Relaxed crystal structures

CaFe3O5 (Cmcm), relaxed in PBE:
{"group": "Cmcm", "cell": {"a": 3.006, "b": 10.146, "c": 12.648}, "sites": [["Ca", "4c", 0, 0.4771, 0.25], ["Fe", "4a", 0, 0, 0], ["Fe", "8f", 0, 0.2681, 0.6127], ["O", "4c", 0, 0.8038, 0.25], ["O", "8f", 0, 0.0912, 0.1332], ["O", "8f", 0, 0.3571, 0.0529]]}

FeScO3 (R3c), relaxed in PBE:
{"group": "R3c", "cell": {"a": 5.215, "c": 14.051}, "sites": [["Sc", "6a", 0, 0, 0.29], ["Fe", "6a", 0, 0, 0.0015], ["O", "18b", 0.0408, 0.3538, 0.0621]]}

Fe2O(PO4)F (Cc), relaxed in PBE:
{"group": "Ia", "cell": {"a": 9.568, "b": 5.968, "c": 11.929, "beta": 91.55}, "sites": [["P", "4a", 0.25, 0.9954, 0], ["Fe", "4a", 0.0102, 0.1495, 0.1634], ["Fe", "4a", 0.9882, 0.6856, 0.3416], ["O", "4a", 0.9941, -0.0702, 0.2597], ["F", "4a", 0.0035, 0.4308, 0.2421], ["O", "4a", 0.1809, 0.1462, 0.0885], ["O", "4a", 0.3155, 0.1492, 0.9106], ["O", "4a", 0.8637, 0.1563, 0.0558], ["O", "4a", 0.6402, 0.1606, 0.9428]]}

Fe2SiO4F2 (C2), relaxed in PBE:
{"group": "C2", "cell": {"a": 9.368, "b": 5.669, "c": 6.061, "beta": 90.7}, "sites": [["Si", "2a", 0, 0.467, 0], ["Fe", "4c", 0.2679, 0.2443, 0.2997], ["O", "4c", 0.1255, 0.2994, 0.1058], ["O", "4c", 0.4341, 0.1321, 0.1959], ["F", "4c", 0.2971, 0.5199, 0.4807]]}

Fe2(PO4)F3 (C2), relaxed in PBE:
{"group": "C2", "cell": {"a": 7.63, "b": 8.042, "c": 7.967, "beta": 118.73}, "sites": [["P", "2a", 0, 0, 0], ["Fe", "4c", 0.3226, 0.705, 0.239], ["O", "4c", 0.1907, 0.8921, 0.0999], ["O", "4c", -0.0135, 0.1101, 0.1523], ["F", "4c", 0.1535, 0.5601, 0.2545], ["F", "2b", 0, 0.2668, 0.5]]}

Fe2(PO4)F3 (P21), relaxed in PBE:
{"group": "P2_1", "cell": {"a": 7.388, "b": 7.376, "c": 7.813, "beta": 115.97}, "sites": [["P", "2a", 0.7415, 0, 0.003], ["Fe", "2a", 0.1418, 0.7691, 0.2529], ["Fe", "2a", 0.5051, 0.6392, 0.756], ["O", "2a", 0.9583, 0.9639, 0.1531], ["O", "2a", 0.601, 0.0207, 0.1027], ["O", "2a", 0.6638, 0.8394, 0.8602], ["O", "2a", 0.7302, 0.1763, 0.8925], ["F", "2a", 0.9645, 0.5884, 0.2203], ["F", "2a", 0.6349, 0.4753, 0.6673], ["F", "2a", 0.2878, 0.7195, 0.5282]]}

Fe2(PO4)F3 (Ima2), relaxed in PBE:
{"group": "Ima2", "cell": {"a": 9.827, "b": 6.31, "c": 10.643}, "sites": [["Fe", "4b", 0.25, 0.122, 0], ["Fe", "4b", 0.25, 0.6854, 0.15], ["P", "4a", 0, 0, 0.8195], ["O", "8c", 0.0861, 0.6481, 0.2351], ["O", "8c", 0.0915, 0.1421, 0.9032], ["F", "4b", 0.25, 0.0063, 0.1685], ["F", "4b", 0.25, 0.0993, 0.5726], ["F", "4b", 0.25, 0.7047, 0.4809]]}

Fe2O(SO4)F2 (Ima2), relaxed in PBE:
{"group": "Ima2", "cell": {"a": 9.943, "b": 6.31, "c": 10.281}, "sites": [["Fe", "4b", 0.25, 0.1176, 0], ["Fe", "4b", 0.25, 0.6419, 0.1192], ["S", "4a", 0, 0, 0.8041], ["O", "8c", 0.0804, 0.6474, 0.2214], ["O", "8c", 0.088, 0.1366, 0.8869], ["F", "4b", 0.25, -0.0293, 0.1613], ["O", "4b", 0.25, 0.1228, 0.5645], ["F", "4b", 0.25, 0.7132, 0.456]]}
